Relaxed structures: Sc2Ni3Si

In Sc2Ni3Si, a fraction x of the Si atoms was replaced by Ge. Every composition used one cell of 12 atoms with 2 of these sites, and the atoms and the lattice relaxed.

Sc2Ni3Si (P63/mmc), relaxed in PBEsol (VASP):
{"group": "P6_3/mmc", "cell": {"a": 4.939, "c": 7.636}, "sites": [["Ni", "6h", 0.1681, 0.3362, 0.75], ["Sc", "4f", "1/3", "2/3", 0.0586], ["Si", "2a", 0, 0, 0]]}

Sc4Ni6SiGe (P-3m1), relaxed in PBEsol (VASP):
{"group": "P-3m1", "cell": {"a": 4.95, "c": 7.711}, "sites": [["Ge", "1a", 0, 0, 0], ["Ni", "6i", 0.1691, 0.3383, 0.7447], ["Sc", "2d", "1/3", "2/3", 0.06], ["Sc", "2d", "1/3", "2/3", 0.4414], ["Si", "1b", 0, 0, 0.5]]}

Sc2Ni3Ge (P63/mmc), relaxed in PBEsol (VASP):
{"group": "P6_3/mmc", "cell": {"a": 4.964, "c": 7.774}, "sites": [["Ge", "2a", 0, 0, 0], ["Ni", "6h", 0.1704, 0.3408, 0.75], ["Sc", "4f", "1/3", "2/3", 0.0597]]}
